Relaxed structures from a DFT study of a Si dangling bond (backed by three O) near the interface of nitrided SiO2 on Si(110)

They can include metastable forms and reference structures, such as a clean host or a free molecule. Learned potentials proposed many of the starting structures, and made any amorphous part.

A reaction's end (H5N8O68Si155, net moment 1 μB), relaxed in r2SCAN:
236
Lattice="10.8886 0 0 0 11.5491 0 -0.726 -0.4287 31.4864" pbc="T T T"
Si 1.324 7.773 0.528
Si 2.535 5.646 0.678
Si 7.75 1.773 0.863
Si 7.96 5.516 0.932
Si 6.669 7.493 0.916
Si 2.81 9.533 0.873
Si 6.539 11.34 0.919
Si 7.957 9.452 1.019
Si 1.246 11.347 0.969
Si 2.348 1.888 1.067
Si 1.079 3.86 1.079
Si 6.502 3.7 1.153
Si 10.779 7.615 2.594
Si 9.321 1.778 2.692
Si 3.827 5.712 2.728
Si 9.348 5.715 2.81
Si 5.298 7.539 2.84
Si 3.789 1.772 2.938
Si 10.603 3.752 2.922
Si 3.958 9.475 2.888
Si 9.355 9.494 2.89
Si 5.218 11.427 2.863
Si 10.729 11.414 2.868
Si 5.101 3.738 2.971
Si 1.134 7.589 4.642
Si 7.975 1.806 4.667
Si 2.487 5.672 4.678
Si 7.974 5.682 4.743
Si 2.511 9.489 4.744
Si 6.623 11.436 4.748
Si 1.146 3.727 4.782
Si 6.609 3.744 4.769
Si 6.61 7.577 4.779
Si 7.972 9.497 4.792
Si 1.151 11.419 4.811
Si 2.488 1.793 4.86
Si 9.317 1.81 6.629
Si 3.868 5.657 6.616
Si 10.678 7.585 6.613
Si 3.895 1.808 6.732
Si 5.252 3.74 6.689
Si 10.68 3.734 6.692
Si 9.324 5.659 6.674
Si 5.23 7.58 6.677
Si 3.875 9.505 6.67
Si 9.313 9.501 6.716
Si 5.25 11.426 6.68
Si 10.667 11.424 6.708
Si 1.155 -0.116 8.617
Si 2.524 1.806 8.644
Si 7.958 1.806 8.569
Si 1.161 3.729 8.599
Si 6.604 3.737 8.606
Si 2.515 5.658 8.554
Si 7.965 5.662 8.604
Si 1.153 7.582 8.554
Si 6.592 7.577 8.603
Si 2.513 9.509 8.59
Si 7.954 9.501 8.635
Si 6.598 11.427 8.618
Si -0.204 -0.119 10.536
Si 9.325 1.804 10.498
Si -0.201 3.73 10.511
Si 5.235 3.736 10.515
Si 3.869 5.659 10.486
Si 9.329 5.66 10.531
Si -0.198 7.586 10.504
Si 5.228 7.584 10.515
Si 3.869 9.507 10.518
Si 5.236 -0.122 10.554
Si 3.882 1.805 10.567
Si 9.323 9.506 10.554
Si 7.953 1.798 12.417
Si 1.158 3.724 12.429
Si 6.605 3.727 12.42
Si 2.514 5.662 12.412
Si 1.153 7.588 12.443
Si 6.595 7.593 12.431
Si 2.523 9.514 12.45
Si 1.157 -0.117 12.459
Si 6.598 -0.119 12.489
Si 2.526 1.796 12.496
Si 7.953 5.668 12.453
Si 7.964 9.508 12.487
Si -0.272 3.72 14.29
Si 5.224 3.712 14.315
Si 3.915 5.66 14.303
Si -0.215 -0.117 14.37
Si 3.88 1.779 14.442
Si 9.286 1.78 14.351
Si 9.308 5.666 14.386
Si -0.209 7.592 14.38
Si 5.255 7.607 14.357
Si 3.909 9.54 14.361
Si 9.327 9.517 14.419
Si 5.291 -0.119 14.47
Si 1.108 3.736 16.149
Si 6.583 3.698 16.205
Si 2.492 5.626 16.152
Si 1.27 7.613 16.216
Si 6.681 7.634 16.237
Si 1.074 -0.131 16.334
Si 2.414 1.814 16.313
Si 7.947 1.795 16.297
Si 7.913 5.645 16.302
Si 2.543 9.572 16.261
Si 8.074 9.518 16.426
Si 6.615 -0.164 16.476
Si 3.922 5.645 17.967
Si 5.217 7.571 18.016
Si 5.224 3.722 18.09
Si -0.166 3.78 18.081
Si 9.426 5.71 18.084
Si 0.002 7.508 18.148
Si 3.74 1.791 18.24
Si 9.318 1.88 18.2
Si 3.79 9.391 18.248
Si -0.266 -0.062 18.319
Si 5.082 -0.091 18.347
Si 9.479 9.383 18.389
O 0.948 3.974 19.3
O 6.324 4.024 19.317
H 8.449 1.95 19.41
O 3.198 5.831 19.436
O 5.933 7.474 19.493
O 2.751 8.913 19.455
O 0.716 0.238 19.606
O 9.052 5.948 19.701
N 0.651 7.094 19.763
O 8.62 9.036 19.762
O 5.625 0.413 19.877
N 3.154 1.427 19.902
Si 1.847 8.075 20.537
Si 1.654 1.053 20.632
Si 10.277 6.344 20.733
Si 4.61 1.296 20.84
Si 1.042 3.915 20.925
Si 5.995 4.049 20.913
Si 3.439 5.685 21.036
O 4.954 2.85 21.129
Si 5.908 7.145 21.07
O 0.884 2.342 21.279
N 5.183 5.555 21.337
Si 8.541 8.466 21.287
O 1.098 9.243 21.388
O 2.504 4.424 21.45
O 7.42 7.328 21.535
N -0.234 4.883 21.587
O 7.336 3.576 21.708
N 2.816 7.167 21.696
O 9.835 7.575 21.703
O 2.003 0.115 21.888
O 5.136 8.305 21.907
O 8.298 9.771 22.186
O 4.656 0.653 22.314
O 8.242 0.914 22.338
Si 1.7 10.226 22.514
Si 7.801 2.435 22.794
Si 3.792 8.128 22.792
O 3.064 9.544 23.062
Si 8.04 11.033 23.139
Si 10.005 4.511 23.155
O 9.174 3.11 23.365
O 8.985 5.678 23.627
Si 5.503 0.763 23.692
O 6.466 2.114 23.723
O 0.648 10.435 23.688
O 6.529 11.051 23.737
O 0.475 4.482 24.049
O 4.208 7.559 24.255
O 9.045 10.863 24.386
O 6.735 6.851 24.502
O 4.407 0.678 24.892
Si 8.162 6.182 24.943
Si -0.342 10.634 24.917
Si 5.32 6.973 25.285
Si 0.915 5.191 25.426
O 0.786 6.827 25.391
O 9.044 7.356 25.635
O 4.82 5.51 25.7
O 0.046 0.419 25.753
O 2.381 4.641 25.841
O -0.187 9.324 25.866
Si -0.365 7.737 26.143
Si 4.127 -0.076 26.299
H 7.553 3.277 26.261
O 4.945 10.101 26.287
O -0.257 4.76 26.463
H 7.814 2.652 26.569
Si 3.819 4.679 26.623
O 5.545 7.73 26.713
O 2.597 11.068 26.709
O 4.622 3.28 26.832
Si -0.44 0.806 27.246
O 8.96 0.165 27.39
Si 5.608 9.177 27.423
O 4.726 0.802 27.508
O -0.447 2.385 27.5
O 7.128 9.689 27.638
O -0.278 7.446 27.735
Si -0.203 3.939 27.838
Si 4.834 2.288 28.099
O 3.57 5.321 28.095
Si 1.885 10.733 28.143
O 0.602 0.143 28.303
O 1.478 9.189 28.398
Si 8.194 10.662 28.352
O 1.252 4.175 28.478
O 9.587 4.546 28.858
O 4.794 9.214 28.853
O 6.185 2.28 28.99
Si 0.686 7.875 28.957
O 9.332 9.721 29.006
O 3.622 2.695 29.072
Si 2.311 5.219 29.122
O 1.762 6.719 29.248
O 2.952 11.049 29.337
O 7.436 -0.013 29.48
O 8.594 2.386 29.78
Si 7.25 1.522 29.978
Si 3.988 10 30.04
Si 9.118 3.843 30.235
H 2.717 0.972 30.521
N -0.121 8.019 30.488
Si 9.66 9.338 30.538
Si 3.428 3.101 30.625
N 2.637 4.644 30.705
O 8.057 4.794 30.999
O 3.112 9.053 31.034
O 4.971 10.877 30.972
N 2.634 1.726 31.198
O -0.507 3.531 31.169
H 5.067 7.1 31.195
O 8.267 8.936 31.228
O -0.574 10.658 31.232
O 4.878 3.36 31.272

A reaction's end (H5N8O68Si155, net moment 1 μB), relaxed in r2SCAN:
236
Lattice="10.8886 0 0 0 11.5491 0 -0.726 -0.4287 31.4864" pbc="T T T"
Si 1.326 7.772 0.529
Si 2.54 5.646 0.678
Si 7.751 1.773 0.861
Si 7.962 5.515 0.93
Si 6.67 7.493 0.915
Si 2.811 9.533 0.874
Si 6.541 11.339 0.918
Si 7.959 9.451 1.019
Si 1.248 11.348 0.968
Si 2.35 1.889 1.063
Si 1.082 3.862 1.078
Si 6.504 3.7 1.153
Si 10.781 7.614 2.594
Si 9.322 1.777 2.691
Si 3.829 5.712 2.728
Si 9.349 5.714 2.809
Si 5.3 7.539 2.84
Si 3.79 1.772 2.937
Si 10.605 3.752 2.92
Si 3.96 9.475 2.888
Si 9.357 9.493 2.89
Si 5.219 11.427 2.863
Si 10.73 11.413 2.867
Si 5.103 3.737 2.97
Si 1.135 7.588 4.642
Si 7.976 1.805 4.665
Si 2.487 5.67 4.677
Si 7.976 5.681 4.742
Si 2.512 9.489 4.743
Si 6.624 11.436 4.748
Si 1.147 3.726 4.781
Si 6.61 3.743 4.768
Si 6.612 7.577 4.779
Si 7.974 9.496 4.792
Si 1.151 11.418 4.81
Si 2.489 1.792 4.859
Si 9.317 1.809 6.628
Si 3.868 5.655 6.615
Si 10.679 7.584 6.613
Si 3.895 1.807 6.731
Si 5.253 3.739 6.689
Si 10.68 3.733 6.691
Si 9.324 5.657 6.673
Si 5.231 7.579 6.677
Si 3.876 9.504 6.669
Si 9.314 9.5 6.716
Si 5.25 11.425 6.679
Si 10.668 11.424 6.708
Si 1.155 -0.117 8.617
Si 2.524 1.804 8.643
Si 7.958 1.805 8.569
Si 1.161 3.728 8.599
Si 6.604 3.736 8.606
Si 2.516 5.657 8.553
Si 7.965 5.661 8.604
Si 1.153 7.581 8.553
Si 6.592 7.576 8.602
Si 2.513 9.508 8.59
Si 7.954 9.499 8.635
Si 6.598 11.426 8.618
Si -0.204 -0.12 10.536
Si 9.325 1.803 10.498
Si -0.201 3.729 10.511
Si 5.235 3.735 10.515
Si 3.869 5.657 10.486
Si 9.328 5.659 10.531
Si -0.199 7.585 10.504
Si 5.228 7.583 10.515
Si 3.869 9.506 10.517
Si 5.236 -0.123 10.554
Si 3.881 1.804 10.566
Si 9.322 9.505 10.554
Si 7.953 1.797 12.416
Si 1.158 3.723 12.429
Si 6.604 3.726 12.42
Si 2.513 5.661 12.412
Si 1.153 7.588 12.443
Si 6.595 7.592 12.431
Si 2.522 9.513 12.449
Si 1.156 -0.118 12.459
Si 6.597 -0.12 12.489
Si 2.526 1.795 12.496
Si 7.952 5.667 12.453
Si 7.963 9.507 12.487
Si -0.273 3.719 14.29
Si 5.223 3.711 14.315
Si 3.914 5.659 14.303
Si -0.216 -0.117 14.37
Si 3.879 1.779 14.442
Si 9.285 1.779 14.351
Si 9.307 5.666 14.386
Si -0.21 7.591 14.38
Si 5.254 7.606 14.356
Si 3.908 9.54 14.36
Si 9.326 9.517 14.42
Si 5.29 -0.12 14.471
Si 1.106 3.736 16.149
Si 6.582 3.698 16.206
Si 2.491 5.625 16.151
Si 1.269 7.612 16.216
Si 6.68 7.634 16.235
Si 1.073 -0.131 16.334
Si 2.413 1.814 16.314
Si 7.946 1.795 16.297
Si 7.912 5.644 16.301
Si 2.542 9.571 16.261
Si 8.072 9.518 16.427
Si 6.613 -0.164 16.477
Si 3.92 5.644 17.967
Si 5.215 7.57 18.015
Si 5.222 3.722 18.091
Si -0.168 3.781 18.082
Si 9.423 5.71 18.083
Si 0 7.508 18.148
Si 3.737 1.791 18.242
Si 9.316 1.88 18.2
Si 3.789 9.39 18.248
Si -0.268 -0.063 18.319
Si 5.08 -0.092 18.349
Si 9.477 9.383 18.389
O 0.944 3.976 19.301
O 6.323 4.023 19.318
H 8.447 1.95 19.409
O 3.196 5.831 19.436
O 5.935 7.47 19.489
O 2.748 8.912 19.453
O 0.713 0.238 19.607
O 9.049 5.948 19.701
N 0.648 7.094 19.764
O 8.618 9.035 19.762
O 5.622 0.413 19.88
N 3.151 1.426 19.904
Si 1.845 8.076 20.537
Si 1.65 1.054 20.634
Si 10.273 6.345 20.733
Si 4.607 1.297 20.842
Si 1.038 3.917 20.926
Si 5.992 4.049 20.914
Si 3.436 5.685 21.035
O 4.951 2.851 21.13
Si 5.907 7.144 21.067
O 0.879 2.344 21.279
N 5.18 5.555 21.337
Si 8.538 8.465 21.287
O 1.095 9.244 21.386
O 2.5 4.425 21.451
O 7.418 7.326 21.534
N -0.239 4.884 21.589
O 7.332 3.577 21.712
N 2.814 7.168 21.695
O 9.832 7.575 21.705
O 1.994 0.118 21.893
O 5.134 8.308 21.898
O 8.292 9.771 22.184
O 4.653 0.657 22.318
O 8.235 0.914 22.334
Si 1.697 10.226 22.515
Si 7.799 2.435 22.795
Si 3.792 8.131 22.787
O 3.065 9.547 23.057
Si 8.035 11.033 23.136
Si 10.001 4.511 23.157
O 9.172 3.106 23.366
O 8.977 5.667 23.64
Si 5.5 0.764 23.694
O 6.466 2.115 23.729
O 0.647 10.423 23.692
O 6.525 11.051 23.737
O 0.475 4.481 24.047
O 4.212 7.564 24.25
O 9.042 10.866 24.381
O 6.739 6.85 24.506
O 4.406 0.681 24.895
Si 8.152 6.172 24.943
Si -0.348 10.626 24.917
Si 5.322 6.976 25.279
Si 0.918 5.19 25.423
O 0.785 6.826 25.389
O 4.819 5.514 25.694
O 9.039 7.316 25.661
O 0.045 0.409 25.754
O 2.383 4.638 25.837
H 7.874 5.048 25.847
O -0.209 9.312 25.863
Si -0.373 7.725 26.147
Si 4.128 -0.074 26.302
O 4.944 10.102 26.288
H 7.637 2.643 26.361
O -0.252 4.758 26.462
Si 3.822 4.68 26.618
O 5.545 7.73 26.709
O 2.598 11.072 26.712
O 4.63 3.283 26.828
Si -0.443 0.804 27.244
O 8.96 0.158 27.389
Si 5.607 9.175 27.422
O 4.731 0.803 27.509
O -0.453 2.385 27.491
O 7.127 9.685 27.639
O -0.273 7.442 27.739
Si -0.201 3.937 27.836
Si 4.841 2.292 28.096
O 3.57 5.319 28.091
Si 1.883 10.737 28.145
O 0.601 0.148 28.303
O 1.477 9.192 28.398
Si 8.193 10.659 28.352
O 1.252 4.173 28.481
O 9.585 4.542 28.853
O 4.792 9.213 28.852
O 6.198 2.288 28.98
Si 0.69 7.875 28.958
O 9.331 9.718 29.007
O 3.631 2.696 29.07
Si 2.313 5.218 29.12
O 1.767 6.72 29.248
O 2.951 11.05 29.34
O 7.436 -0.012 29.478
O 8.604 2.382 29.786
Si 7.255 1.523 29.975
Si 3.988 9.999 30.04
Si 9.121 3.843 30.234
H 2.723 0.972 30.521
N -0.117 8.019 30.489
Si 9.662 9.336 30.538
Si 3.433 3.101 30.623
N 2.642 4.644 30.704
O 8.057 4.792 30.997
O 3.113 9.052 31.034
O 4.972 10.875 30.971
N 2.636 1.727 31.195
O -0.501 3.541 31.166
H 5.068 7.101 31.195
O 8.27 8.934 31.23
O -0.572 10.657 31.231
O 4.883 3.358 31.27

A reaction's end (H5N8O68Si155, net moment 1 μB), relaxed in r2SCAN:
236
Lattice="10.8886 0 0 0 11.5491 0 -0.726 -0.4287 31.4864" pbc="T T T"
Si 1.325 7.774 0.53
Si 2.539 5.648 0.679
Si 7.749 1.775 0.861
Si 7.962 5.517 0.932
Si 6.67 7.494 0.916
Si 2.81 9.534 0.875
Si 6.539 11.341 0.917
Si 7.958 9.453 1.019
Si 1.248 11.349 0.969
Si 2.35 1.891 1.065
Si 1.082 3.864 1.08
Si 6.504 3.702 1.154
Si 10.78 7.617 2.595
Si 9.321 1.78 2.691
Si 3.829 5.715 2.729
Si 9.349 5.717 2.811
Si 5.3 7.542 2.84
Si 3.789 1.775 2.939
Si 10.604 3.754 2.922
Si 3.959 9.478 2.889
Si 9.356 9.497 2.891
Si 5.218 11.43 2.863
Si 10.729 11.417 2.867
Si 5.102 3.74 2.97
Si 1.135 7.592 4.643
Si 7.976 1.81 4.666
Si 2.486 5.675 4.678
Si 7.975 5.685 4.743
Si 2.512 9.493 4.744
Si 6.623 11.44 4.748
Si 1.146 3.73 4.782
Si 6.609 3.747 4.768
Si 6.611 7.581 4.78
Si 7.973 9.501 4.793
Si 1.151 11.422 4.811
Si 2.488 1.796 4.861
Si 9.316 1.814 6.629
Si 3.867 5.66 6.616
Si 10.678 7.589 6.614
Si 3.894 1.812 6.732
Si 5.252 3.744 6.689
Si 10.679 3.738 6.692
Si 9.323 5.662 6.674
Si 5.23 7.583 6.677
Si 3.875 9.509 6.67
Si 9.313 9.505 6.717
Si 5.249 11.43 6.68
Si 10.667 11.428 6.708
Si 1.154 -0.112 8.617
Si 6.597 -0.118 8.618
Si 2.523 1.809 8.644
Si 7.957 1.81 8.569
Si 1.16 3.733 8.599
Si 6.603 3.741 8.606
Si 2.515 5.662 8.554
Si 7.965 5.666 8.604
Si 1.152 7.586 8.554
Si 6.591 7.581 8.603
Si 2.512 9.513 8.59
Si 7.953 9.504 8.635
Si -0.204 -0.115 10.536
Si 9.324 1.807 10.498
Si -0.201 3.733 10.512
Si 5.234 3.739 10.515
Si 3.868 5.662 10.486
Si 9.328 5.663 10.532
Si -0.199 7.589 10.505
Si 5.227 7.587 10.515
Si 3.868 9.51 10.518
Si 5.236 -0.119 10.554
Si 3.881 1.808 10.567
Si 9.322 9.509 10.555
Si 7.952 1.8 12.417
Si 1.157 3.726 12.43
Si 6.604 3.729 12.42
Si 2.513 5.664 12.412
Si 1.153 7.591 12.443
Si 6.594 7.595 12.431
Si 2.522 9.516 12.45
Si 1.156 -0.115 12.46
Si 6.597 -0.117 12.489
Si 2.526 1.798 12.496
Si 7.952 5.67 12.454
Si 7.963 9.51 12.488
Si -0.273 3.721 14.29
Si 5.223 3.713 14.316
Si 3.914 5.661 14.303
Si -0.216 -0.116 14.37
Si 3.879 1.78 14.443
Si 9.285 1.781 14.351
Si 9.307 5.668 14.387
Si -0.21 7.593 14.381
Si 5.254 7.608 14.357
Si 3.908 9.541 14.361
Si 9.326 9.518 14.42
Si 5.29 -0.118 14.471
Si 1.107 3.736 16.149
Si 6.582 3.698 16.205
Si 2.492 5.625 16.152
Si 1.269 7.612 16.216
Si 6.68 7.634 16.235
Si 1.073 -0.131 16.335
Si 2.413 1.815 16.314
Si 7.946 1.795 16.297
Si 7.912 5.645 16.302
Si 2.542 9.572 16.261
Si 8.073 9.518 16.427
Si 6.613 -0.164 16.477
Si 3.922 5.644 17.967
Si 5.216 7.57 18.015
Si 5.225 3.722 18.092
Si -0.169 3.78 18.08
Si 9.424 5.71 18.084
Si 0.001 7.507 18.149
Si 3.739 1.79 18.242
Si 9.316 1.878 18.2
Si 3.789 9.389 18.248
Si -0.267 -0.063 18.32
Si 5.08 -0.093 18.348
Si 9.478 9.381 18.389
O 0.943 3.974 19.3
O 6.327 4.026 19.317
H 8.447 1.949 19.409
O 3.197 5.833 19.435
O 5.935 7.471 19.49
O 2.748 8.912 19.454
O 0.713 0.237 19.608
O 9.05 5.946 19.701
N 0.649 7.093 19.765
O 8.619 9.033 19.761
O 5.622 0.408 19.879
N 3.152 1.424 19.903
Si 1.845 8.075 20.538
Si 1.652 1.052 20.634
Si 10.275 6.343 20.734
Si 4.609 1.295 20.841
Si 1.037 3.915 20.925
Si 5.995 4.049 20.913
Si 3.437 5.685 21.034
O 4.954 2.849 21.12
Si 5.907 7.143 21.067
O 0.882 2.342 21.28
N 5.181 5.554 21.337
Si 8.539 8.464 21.287
O 2.5 4.425 21.447
O 1.096 9.243 21.388
O 7.419 7.324 21.534
N -0.238 4.883 21.59
O 7.332 3.576 21.714
N 2.815 7.167 21.696
O 9.833 7.574 21.706
O 1.998 0.116 21.893
O 5.135 8.306 21.901
O 8.293 9.769 22.184
O 4.657 0.66 22.318
O 8.234 0.913 22.329
Si 1.698 10.225 22.517
Si 7.802 2.433 22.795
Si 3.793 8.13 22.789
O 3.066 9.546 23.059
Si 8.034 11.033 23.134
Si 10.003 4.509 23.158
O 9.177 3.103 23.365
O 8.978 5.663 23.641
Si 5.502 0.766 23.696
O 6.475 2.111 23.737
H 3.753 3.325 23.722
O 0.649 10.426 23.694
O 6.524 11.05 23.735
O 0.476 4.481 24.05
O 4.212 7.562 24.252
O 9.042 10.869 24.378
O 6.738 6.847 24.505
O 4.407 0.675 24.896
Si 8.151 6.168 24.944
Si -0.349 10.627 24.917
Si 5.323 6.975 25.281
Si 0.916 5.193 25.425
O 0.782 6.828 25.389
O 4.819 5.514 25.699
O 9.036 7.314 25.662
O 0.043 0.41 25.755
O 2.381 4.643 25.845
H 7.872 5.046 25.848
O -0.213 9.313 25.861
Si -0.377 7.726 26.147
Si 4.125 -0.077 26.303
O 4.942 10.099 26.291
O -0.252 4.761 26.466
Si 3.822 4.679 26.621
O 5.549 7.729 26.71
O 2.595 11.07 26.712
O 4.63 3.282 26.83
Si -0.446 0.805 27.244
O 8.956 0.161 27.389
Si 5.607 9.174 27.424
O 4.727 0.802 27.51
O -0.461 2.386 27.489
O 7.125 9.687 27.642
O -0.277 7.444 27.739
Si -0.202 3.937 27.838
Si 4.84 2.29 28.097
O 3.571 5.317 28.095
Si 1.881 10.737 28.146
O 0.599 0.15 28.304
O 1.474 9.192 28.4
Si 8.192 10.661 28.353
O 1.253 4.168 28.483
O 9.586 4.544 28.856
O 4.791 9.211 28.854
O 6.201 2.286 28.973
Si 0.688 7.875 28.958
O 9.332 9.72 29.007
O 3.631 2.695 29.073
Si 2.312 5.216 29.121
O 1.763 6.717 29.246
O 2.949 11.05 29.34
O 7.437 -0.012 29.482
O 8.602 2.383 29.789
Si 7.254 1.524 29.975
Si 3.987 9.999 30.04
Si 9.122 3.844 30.236
H 2.724 0.973 30.524
N -0.118 8.019 30.49
Si 9.662 9.337 30.538
Si 3.433 3.102 30.625
N 2.641 4.645 30.706
O 8.058 4.794 30.999
O 3.111 9.052 31.035
O 4.97 10.876 30.972
N 2.638 1.728 31.198
O -0.501 3.541 31.169
H 5.068 7.101 31.196
O 8.269 8.936 31.23
O -0.572 10.658 31.231
O 4.884 3.361 31.269

A reaction's end (H5N8O68Si155, net moment 1 μB), relaxed in r2SCAN:
236
Lattice="10.8886 0 0 0 11.5491 0 -0.726 -0.4287 31.4864" pbc="T T T"
Si 1.325 7.776 0.531
Si 2.54 5.65 0.679
Si 7.75 1.776 0.862
Si 7.964 5.519 0.934
Si 6.671 7.496 0.915
Si 2.811 9.536 0.875
Si 6.54 11.342 0.918
Si 7.959 9.455 1.02
Si 1.249 11.352 0.969
Si 2.354 1.893 1.065
Si 1.084 3.864 1.079
Si 6.506 3.704 1.154
Si 10.781 7.618 2.596
Si 9.322 1.781 2.691
Si 3.83 5.716 2.729
Si 9.351 5.719 2.813
Si 5.301 7.542 2.84
Si 3.791 1.776 2.939
Si 10.606 3.755 2.921
Si 3.96 9.479 2.889
Si 9.357 9.498 2.891
Si 5.22 11.431 2.864
Si 10.731 11.418 2.868
Si 5.104 3.741 2.971
Si 1.136 7.592 4.644
Si 7.977 1.809 4.667
Si 2.488 5.675 4.678
Si 7.976 5.685 4.744
Si 2.513 9.493 4.745
Si 6.624 11.44 4.75
Si 1.147 3.73 4.782
Si 6.611 3.747 4.769
Si 6.612 7.581 4.78
Si 7.974 9.501 4.793
Si 1.152 11.422 4.811
Si 2.489 1.796 4.861
Si 9.318 1.813 6.63
Si 3.868 5.66 6.616
Si 10.679 7.589 6.615
Si 3.896 1.811 6.733
Si 5.253 3.743 6.69
Si 10.681 3.737 6.693
Si 9.325 5.662 6.675
Si 5.231 7.583 6.678
Si 3.876 9.509 6.671
Si 9.314 9.505 6.718
Si 5.251 11.43 6.681
Si 10.668 11.428 6.709
Si 1.155 -0.112 8.618
Si 2.524 1.809 8.645
Si 7.958 1.809 8.57
Si 1.161 3.732 8.6
Si 6.604 3.74 8.607
Si 2.516 5.661 8.555
Si 7.965 5.665 8.606
Si 1.153 7.586 8.555
Si 6.593 7.58 8.603
Si 2.513 9.512 8.591
Si 7.954 9.504 8.636
Si 6.598 11.43 8.62
Si -0.204 -0.116 10.537
Si 9.325 1.807 10.499
Si -0.2 3.733 10.512
Si 5.235 3.739 10.516
Si 3.869 5.661 10.487
Si 9.328 5.663 10.533
Si -0.199 7.589 10.506
Si 5.228 7.587 10.516
Si 3.869 9.51 10.519
Si 5.236 -0.119 10.555
Si 3.882 1.808 10.568
Si 9.323 9.509 10.555
Si 7.953 1.8 12.418
Si 1.158 3.727 12.431
Si 6.604 3.73 12.422
Si 2.513 5.664 12.413
Si 1.153 7.591 12.444
Si 6.595 7.595 12.432
Si 1.156 -0.114 12.461
Si 6.597 -0.117 12.491
Si 2.526 1.798 12.498
Si 7.952 5.67 12.455
Si 2.522 9.516 12.451
Si 7.964 9.511 12.488
Si -0.273 3.722 14.292
Si 5.223 3.714 14.317
Si 3.914 5.662 14.304
Si -0.216 -0.115 14.371
Si 3.878 1.782 14.444
Si 9.285 1.782 14.352
Si 9.307 5.669 14.388
Si -0.21 7.594 14.382
Si 5.253 7.609 14.357
Si 3.908 9.543 14.362
Si 9.326 9.52 14.421
Si 5.29 -0.117 14.472
Si 1.106 3.739 16.151
Si 6.582 3.7 16.207
Si 2.491 5.627 16.153
Si 1.269 7.615 16.218
Si 6.679 7.636 16.236
Si 1.072 -0.129 16.336
Si 2.412 1.817 16.315
Si 7.946 1.797 16.298
Si 7.911 5.647 16.303
Si 2.542 9.574 16.262
Si 8.072 9.52 16.428
Si 6.613 -0.161 16.479
Si 3.92 5.647 17.969
Si 5.215 7.572 18.016
Si 5.222 3.724 18.093
Si -0.169 3.783 18.083
Si 9.423 5.712 18.085
Si 0 7.51 18.15
Si 3.737 1.793 18.243
Si 9.316 1.882 18.201
Si 3.788 9.392 18.249
Si -0.268 -0.061 18.321
Si 5.079 -0.089 18.351
Si 9.477 9.384 18.391
O 0.943 3.979 19.303
O 6.323 4.025 19.32
H 8.447 1.952 19.411
O 3.195 5.833 19.437
O 5.935 7.472 19.49
O 2.747 8.915 19.454
O 0.712 0.24 19.609
O 9.048 5.95 19.702
N 0.647 7.096 19.766
O 8.617 9.036 19.762
O 5.621 0.415 19.881
N 3.15 1.428 19.906
Si 1.843 8.078 20.538
Si 1.649 1.056 20.636
Si 10.273 6.346 20.735
Si 4.606 1.299 20.844
Si 1.037 3.919 20.928
Si 5.991 4.052 20.916
Si 3.435 5.688 21.037
O 4.948 2.854 21.131
Si 5.906 7.146 21.068
O 0.879 2.346 21.281
N 5.178 5.558 21.338
Si 8.537 8.467 21.288
O 1.094 9.247 21.387
O 2.499 4.428 21.453
O 7.417 7.327 21.535
N -0.24 4.886 21.59
O 7.329 3.579 21.715
N 2.813 7.17 21.697
O 9.831 7.577 21.707
O 1.993 0.12 21.895
O 5.133 8.31 21.898
O 8.29 9.772 22.185
O 4.654 0.661 22.32
O 8.232 0.915 22.334
Si 1.696 10.228 22.516
Si 7.798 2.436 22.797
Si 3.792 8.134 22.788
O 3.064 9.55 23.058
Si 8.033 11.035 23.137
Si 9.999 4.512 23.158
O 9.172 3.106 23.367
O 8.975 5.666 23.641
Si 5.5 0.766 23.697
O 6.468 2.115 23.736
O 0.646 10.425 23.694
O 6.523 11.051 23.738
O 0.472 4.482 24.05
O 4.211 7.568 24.251
O 9.04 10.868 24.381
O 6.738 6.852 24.507
O 4.404 0.682 24.896
Si 8.15 6.171 24.945
Si -0.35 10.627 24.918
Si 5.322 6.979 25.28
Si 0.918 5.193 25.424
O 0.784 6.828 25.391
O 4.817 5.518 25.694
O 9.037 7.314 25.664
O 0.043 0.41 25.755
O 2.383 4.639 25.836
H 7.869 5.048 25.849
O -0.213 9.313 25.863
Si -0.375 7.726 26.148
Si 4.124 -0.072 26.303
O 4.945 10.106 26.291
O -0.249 4.762 26.466
Si 3.821 4.682 26.618
O 5.544 7.734 26.71
O 2.595 11.071 26.713
O 4.631 3.286 26.828
Si -0.446 0.806 27.244
O 8.956 0.162 27.389
Si 5.606 9.178 27.425
O 4.724 0.807 27.511
O -0.461 2.388 27.489
O 7.126 9.687 27.643
O -0.276 7.444 27.74
Si -0.201 3.938 27.838
Si 4.84 2.295 28.096
O 3.566 5.323 28.09
Si 1.881 10.739 28.147
O 0.599 0.152 28.304
O 1.474 9.194 28.401
Si 8.193 10.662 28.354
O 1.254 4.168 28.483
H 6.549 5.369 28.477
O 9.588 4.546 28.857
O 4.79 9.215 28.854
O 6.202 2.286 28.973
Si 0.687 7.877 28.96
O 9.333 9.722 29.008
O 3.633 2.702 29.073
Si 2.311 5.218 29.122
O 1.762 6.719 29.249
O 2.949 11.052 29.341
O 7.438 -0.011 29.483
O 8.602 2.386 29.789
Si 7.255 1.526 29.975
Si 3.986 10.002 30.041
Si 9.124 3.845 30.237
H 2.727 0.977 30.523
N -0.118 8.022 30.491
Si 9.663 9.34 30.539
Si 3.436 3.107 30.626
N 2.643 4.648 30.706
O 8.066 4.797 31.004
O 3.112 9.054 31.035
O 4.97 10.879 30.973
N 2.643 1.732 31.199
O -0.496 3.539 31.166
H 5.07 7.101 31.194
O 8.27 8.939 31.23
O -0.571 10.661 31.232
O 4.888 3.366 31.269
